Relaxed structures: Fm-3m RbCl(110) on Fd-3m ZnAl2O4(110)

3 cells of RbCl(110) on 2 of ZnAl2O4(110), with [1-1-2] along [001]; the film is strained by +0.4% and +0.4% in the plane and −0.3% along its normal. The learned potential PET-MAD placed the film on the substrate, for up to three pairs of terminations. DFT then relaxed up to 6 Å on each side of the interface, with the rest of the substrate held and the rest of the film rigid, and the same atoms of each slab alone.

The interface (56 Al, 24 Cl, 112 O, 24 Rb and 28 Zn atoms), relaxed in r2SCAN+rVV10:
244
Lattice="0 8.0611 0 -11.4001 0 0 0 0 51.84" pbc="T T F"
O -8.534 4.608 6.798
O -2.834 4.608 6.798
O -8.549 1.198 7.281
O -2.849 1.198 7.281
Al -8.547 3.015 7.329
Al -2.847 3.015 7.329
Zn -8.548 5.989 8.106
Zn -2.848 5.989 8.106
Al -9.834 0.882 8.623
Al -7.265 0.881 8.627
Al -4.134 0.882 8.623
Al -1.565 0.881 8.627
O -9.874 2.832 8.555
O -7.227 2.827 8.562
O -4.174 2.832 8.555
O -1.527 2.827 8.562
O -10.03 7.19 8.552
O -7.068 7.191 8.555
O -4.33 7.19 8.552
O -1.368 7.191 8.555
Zn -5.703 3.913 8.687
Zn -0.003 3.913 8.687
O -11.398 0.923 9.613
O -5.698 0.923 9.613
Al -11.399 7.003 9.755
Al -5.699 7.003 9.755
O -8.552 1.16 9.904
O -2.852 1.16 9.904
Al -8.552 3.041 10.022
Al -2.852 3.041 10.022
O -8.55 4.896 10.06
O -2.85 4.896 10.06
O -5.7 5.151 10.062
O 0 5.151 10.062
Zn -5.7 1.968 11.326
Zn 0 1.968 11.326
Al -9.962 5.068 11.335
Al -7.139 5.068 11.334
Al -4.261 5.068 11.335
Al -1.439 5.068 11.334
O -10.157 6.94 11.339
O -6.944 6.94 11.34
O -4.457 6.94 11.339
O -1.244 6.94 11.34
O -9.841 3.135 11.367
O -7.261 3.135 11.368
O -4.141 3.135 11.367
O -1.56 3.135 11.368
Zn -8.55 7.971 11.405
Zn -2.85 7.971 11.405
O -8.55 4.924 12.604
O -2.85 4.924 12.604
O -5.7 5.153 12.604
O 0 5.153 12.604
Al -8.55 3.023 12.766
Al -2.85 3.023 12.766
Al -5.7 7.053 12.766
Al 0 7.053 12.766
O -5.7 0.893 12.928
O 0 0.893 12.928
O -8.55 1.122 12.928
O -2.85 1.122 12.928
Al -9.975 1.008 14.191
Al -7.125 1.008 14.191
Al -4.275 1.008 14.191
Al -1.425 1.008 14.191
O -9.813 2.908 14.191
O -7.287 2.908 14.191
O -4.113 2.908 14.191
O -1.587 2.908 14.191
Zn -5.7 4.03 14.191
Zn 0 4.03 14.191
Zn -8.55 6.046 14.191
Zn -2.85 6.046 14.191
O -10.137 7.168 14.191
O -6.963 7.168 14.191
O -4.437 7.168 14.191
O -1.263 7.168 14.191
O -5.7 0.893 15.454
O 0 0.893 15.454
O -8.55 1.122 15.454
O -2.85 1.122 15.454
Al -8.55 3.023 15.616
Al -2.85 3.023 15.616
Al -5.7 7.053 15.616
Al 0 7.053 15.616
O -8.55 4.924 15.778
O -2.85 4.924 15.778
O -5.7 5.153 15.778
O 0 5.153 15.778
Zn -8.55 0 17.041
Zn -2.85 0 17.041
Zn -5.7 2.015 17.041
Zn 0 2.015 17.041
O -9.813 3.137 17.041
O -7.287 3.137 17.041
O -4.113 3.137 17.041
O -1.587 3.137 17.041
Al -9.975 5.038 17.041
Al -7.125 5.038 17.041
Al -4.275 5.038 17.041
Al -1.425 5.038 17.041
O -10.137 6.939 17.041
O -6.963 6.939 17.041
O -4.437 6.939 17.041
O -1.263 6.939 17.041
O -8.55 4.924 18.304
O -2.85 4.924 18.304
O -5.7 5.153 18.304
O 0 5.153 18.304
Al -8.55 3.023 18.466
Al -2.85 3.023 18.466
Al -5.7 7.053 18.466
Al 0 7.053 18.466
O -5.7 0.893 18.628
O 0 0.893 18.628
O -8.55 1.122 18.628
O -2.85 1.122 18.628
Al -9.975 1.008 19.891
Al -7.125 1.008 19.891
Al -4.275 1.008 19.891
Al -1.425 1.008 19.891
O -9.813 2.908 19.891
O -7.287 2.908 19.891
O -4.113 2.908 19.891
O -1.587 2.908 19.891
Zn -5.7 4.03 19.891
Zn 0 4.03 19.891
Zn -8.55 6.046 19.891
Zn -2.85 6.046 19.891
O -10.137 7.168 19.891
O -6.963 7.168 19.891
O -4.437 7.168 19.891
O -1.263 7.168 19.891
O -5.7 0.893 21.154
O 0 0.893 21.154
O -8.55 1.122 21.154
O -2.85 1.122 21.154
Al -8.55 3.023 21.316
Al -2.85 3.023 21.316
Al -5.7 7.053 21.316
Al 0 7.053 21.316
O -8.55 4.924 21.478
O -2.85 4.924 21.478
O -5.7 5.153 21.478
O 0 5.153 21.478
O -9.839 3.138 22.698
O -7.263 3.138 22.688
O -4.13 3.138 22.723
O -1.566 3.14 22.74
Al -9.958 5.069 22.741
Al -1.434 5.062 22.729
O -10.157 6.941 22.742
O -1.246 6.936 22.739
Zn -8.544 7.963 22.665
Zn -2.857 7.965 22.663
Zn -5.694 1.99 22.764
Zn -0.007 1.972 22.754
Al -4.281 5.049 22.76
Al -7.126 5.054 22.771
O -6.938 6.929 22.763
O -4.461 6.926 22.757
Al -8.536 3.039 24.027
O -8.561 4.91 24.021
O -2.84 4.902 24.004
O -11.399 5.155 24.014
Al -2.869 3.033 24.12
O -5.699 5.116 24.076
O -8.541 1.147 24.164
O -2.853 1.145 24.16
Al -11.391 7.014 24.308
Al -5.72 6.983 24.337
O -0.01 0.91 24.439
O -5.708 0.931 24.46
Zn -0.04 3.854 25.32
Al -9.841 0.899 25.436
Al -7.261 0.926 25.439
Al -4.146 0.91 25.43
O -9.888 2.808 25.431
O -7.249 2.911 25.441
Al -1.585 0.861 25.459
O -10.041 7.217 25.534
O -4.362 7.192 25.545
O -1.34 7.178 25.528
O -1.523 2.764 25.58
O -4.107 2.856 25.555
O -7.079 7.218 25.566
Zn -5.643 4.024 25.69
Zn -2.837 5.951 25.724
Zn -8.578 6.016 25.956
Al -8.58 3.096 26.634
O -2.914 1.092 26.762
O -8.521 1.279 26.79
Al -2.771 2.988 26.934
O -2.666 4.715 27.15
O -8.932 4.626 27.256
Cl -5.763 4.048 28.04
Rb -0.089 5.223 28.606
Rb -3.847 7.005 28.571
Cl -1.811 2.497 29.015
Cl -9.693 7.573 29.342
Rb -7.793 1.842 29.491
Cl -5.61 0.526 31.154
Rb -3.916 3.407 31.221
Rb -7.787 6.007 31.186
Cl -2.113 6.097 31.207
Rb -0.263 0.753 31.319
Cl -9.703 3.439 31.334
Rb -7.768 2.041 33.565
Cl -2.068 2.041 33.565
Cl -5.868 4.728 33.565
Rb -0.168 4.728 33.565
Cl -9.668 7.415 33.565
Rb -3.968 7.415 33.565
Cl -5.868 0.698 35.876
Rb -0.168 0.698 35.876
Cl -9.668 3.385 35.876
Rb -3.968 3.385 35.876
Rb -7.768 6.072 35.876
Cl -2.068 6.072 35.876
Rb -7.768 2.041 38.187
Cl -2.068 2.041 38.187
Cl -5.868 4.728 38.187
Rb -0.168 4.728 38.187
Cl -9.668 7.415 38.187
Rb -3.968 7.415 38.187
Cl -5.868 0.698 40.498
Rb -0.168 0.698 40.498
Cl -9.668 3.385 40.498
Rb -3.968 3.385 40.498
Rb -7.768 6.072 40.498
Cl -2.068 6.072 40.498
Rb -7.76 2.048 42.836
Rb -0.16 4.735 42.836
Rb -3.96 7.422 42.836
Cl -2.066 2.05 42.87
Cl -5.866 4.737 42.87
Cl -9.666 7.425 42.87
Cl -5.864 0.697 45.049
Rb -0.171 0.702 45.044
Cl -9.664 3.384 45.049
Rb -3.971 3.389 45.044
Rb -7.771 6.076 45.044
Cl -2.064 6.071 45.049

The strained slab of Fm-3m RbCl(110) alone (24 Cl and 24 Rb atoms), relaxed in r2SCAN+rVV10:
48
Lattice="0 8.0611 0 -11.4001 0 0 0 0 30.24" pbc="T T F"
Rb -7.765 2.042 7.127
Cl -2.053 2.042 7.099
Cl -5.857 4.733 7.089
Rb -0.165 4.731 7.123
Cl -9.661 7.414 7.096
Rb -3.96 7.424 7.13
Cl -5.86 0.707 9.306
Rb -0.15 0.701 9.313
Cl -9.659 3.395 9.306
Rb -3.956 3.393 9.302
Rb -7.753 6.075 9.301
Cl -2.058 6.08 9.306
Rb -7.757 2.044 11.667
Cl -2.057 2.044 11.667
Cl -5.857 4.731 11.667
Rb -0.157 4.731 11.667
Cl -9.657 7.418 11.667
Rb -3.957 7.418 11.667
Cl -5.857 0.701 13.978
Rb -0.157 0.701 13.978
Cl -9.657 3.388 13.978
Rb -3.957 3.388 13.978
Rb -7.757 6.075 13.978
Cl -2.057 6.075 13.978
Rb -7.757 2.044 16.289
Cl -2.057 2.044 16.289
Cl -5.857 4.731 16.289
Rb -0.157 4.731 16.289
Cl -9.657 7.418 16.289
Rb -3.957 7.418 16.289
Cl -5.857 0.701 18.6
Rb -0.157 0.701 18.6
Cl -9.657 3.388 18.6
Rb -3.957 3.388 18.6
Rb -7.757 6.075 18.6
Cl -2.057 6.075 18.6
Rb -7.749 2.05 20.939
Rb -0.149 4.738 20.939
Rb -3.949 7.425 20.939
Cl -2.055 2.053 20.972
Cl -5.855 4.74 20.972
Cl -9.655 7.427 20.972
Rb -0.16 0.705 23.146
Rb -3.961 3.392 23.146
Rb -7.76 6.079 23.146
Cl -5.854 0.7 23.151
Cl -9.654 3.387 23.151
Cl -2.054 6.074 23.151
